Relaxed structures from a DFT study of the aqueous cleavage of the B-O bond of B(OH)2-OSi(OH)3 (a cluster model of borosilicate glass) by NH3; 3 further explicit waters

They can include metastable forms and fragments. Learned potentials proposed many of the starting structures.

The reactants' complex (1 B, 14 H, 1 N, 9 O and 1 Si atoms, singlet), relaxed in B3LYP-D4 in a continuum of water:
26
pbc="F F F"
O 2.755 -0.018 -2.374
Si 1.393 0.314 -1.502
O 0.462 -0.965 -1.396
O 0.708 1.628 -2.234
O 1.917 0.789 0.001
B 1.469 1.24 1.209
O 0.229 1.763 1.452
O 2.361 1.149 2.259
N 0.483 -2.262 0.925
O -2.083 -0.571 -0.959
O -2.087 -1.266 1.692
O -1.503 2.033 -0.638
H 3.39 0.702 -2.503
H 0.526 -3.28 0.815
H -0.114 1.95 -1.803
H -0.384 1.854 0.684
H 2 1.499 3.087
H -0.422 -1.996 1.368
H 0.537 -1.772 -0.036
H 1.26 -1.961 1.52
H -1.117 -0.765 -1.203
H -2.632 -0.946 -1.663
H -2.771 -1.917 1.909
H -2.234 -1.043 0.74
H -1.934 1.15 -0.777
H -2.211 2.69 -0.572

The products' complex (1 B, 14 H, 1 N, 9 O and 1 Si atoms, singlet), relaxed in B3LYP-D4 in a continuum of water:
26
pbc="F F F"
O -2.094 -3.005 1.178
Si -1.135 -1.676 1.288
O -2.132 -0.41 1.055
O -0.445 -1.717 2.766
O 0.062 -1.657 0.162
B -0.518 1.088 -1.904
O -0.948 1.821 -3.076
O -0.559 -0.369 -2.043
N 1.023 1.545 -1.702
O 2.154 0.054 0.61
O 1.404 0.197 3.255
O -1.254 1.389 -0.68
H -1.727 -3.857 1.457
H -1.832 0.301 0.421
H 0.216 -1.009 2.992
H -1.868 1.612 -3.29
H -0.184 -0.668 -2.883
H 1.46 1.075 -0.89
H 1.593 1.326 -2.526
H 1.097 2.557 -1.551
H 1.498 -0.668 0.45
H 3.023 -0.341 0.444
H 1.768 0.264 2.339
H -0.163 -1.247 -0.728
H 1.005 1.062 3.434
H -1.444 2.331 -0.579

An intermediate (1 B, 14 H, 1 N, 9 O and 1 Si atoms, singlet), relaxed in B3LYP-D4 in a continuum of water:
26
pbc="F F F"
O -0.161 2.089 1.945
Si 0.243 1.968 0.363
O -0.064 3.484 -0.193
O 1.836 1.63 0.175
O -0.658 0.884 -0.435
B -1.04 -0.494 -0.201
O -0.107 -1.271 0.606
O -1.348 -1.091 -1.497
N -2.4 -0.474 0.687
O 0.145 -0.337 3.137
O 0.825 -0.743 -3.112
O 2.292 -0.839 -0.839
H -0.035 1.268 2.486
H 0.184 3.689 -1.106
H -2.77 -1.417 0.847
H -0.011 -0.884 -2.597
H -1.493 -2.045 -1.42
H 0.773 -1.299 0.178
H -3.133 0.067 0.217
H -2.251 -0.048 1.609
H 1.042 -0.494 3.47
H 0.109 -0.788 2.253
H 1.892 -0.859 -1.748
H 0.882 -1.497 -3.717
H 2.077 0.746 -0.199
H 3.17 -1.244 -0.91

An intermediate (1 B, 14 H, 1 N, 9 O and 1 Si atoms, singlet), relaxed in B3LYP-D4 in a continuum of water:
26
pbc="F F F"
O -0.593 1.431 2.024
Si 0.424 1.656 0.761
O -0.142 2.203 -0.602
O 1.671 2.485 1.437
O 1 0.047 0.439
B 1.553 -0.472 -0.938
O 1.825 0.648 -1.767
O 2.645 -1.359 -0.729
N 0.354 -1.364 -1.518
O -2.408 -0.478 1.151
O -1.939 0.431 -1.377
O -0.105 -1.853 1.748
H -1.347 0.82 1.854
H -1.326 1.203 -1.165
H 2.251 2.981 0.84
H 1.122 1.329 -1.666
H 3.451 -0.876 -0.499
H 0.6 -1.719 -2.447
H 0.648 -0.706 1.042
H -0.522 -0.818 -1.61
H -1.032 -1.53 1.642
H -3.334 -0.555 1.426
H -2.587 0.752 -2.02
H -2.416 -0.208 0.198
H 0.151 -2.178 -0.928
H 0.057 -1.869 2.704

An intermediate (1 B, 14 H, 1 N, 9 O and 1 Si atoms, singlet), relaxed in B3LYP-D4 in a continuum of water:
26
pbc="F F F"
O -1.118 0.271 2.012
Si -1.721 -0.255 0.586
O -3.249 0.354 0.599
O -1.79 -1.915 0.543
O -0.893 0.219 -0.693
B 0.365 -0.108 -1.417
O 0.11 -1.064 -2.499
O 1.398 -0.685 -0.539
N 0.784 2.877 0.234
O 0.839 1.209 -1.915
O 1.553 0.603 1.758
O 0.573 -3.32 0.129
H 1.365 3.718 0.163
H -0.135 0.376 2.063
H -2.3 -2.36 1.237
H -0.637 -0.769 -3.037
H 1.137 2.26 0.99
H -0.183 3.152 0.439
H 1.215 -1.629 -0.357
H -3.849 0.082 -0.111
H 1.613 0.064 0.911
H 0.819 2.316 -0.668
H 1.689 1.118 -2.369
H 2.243 0.278 2.355
H -0.319 -2.925 0.256
H 0.492 -3.865 -0.669
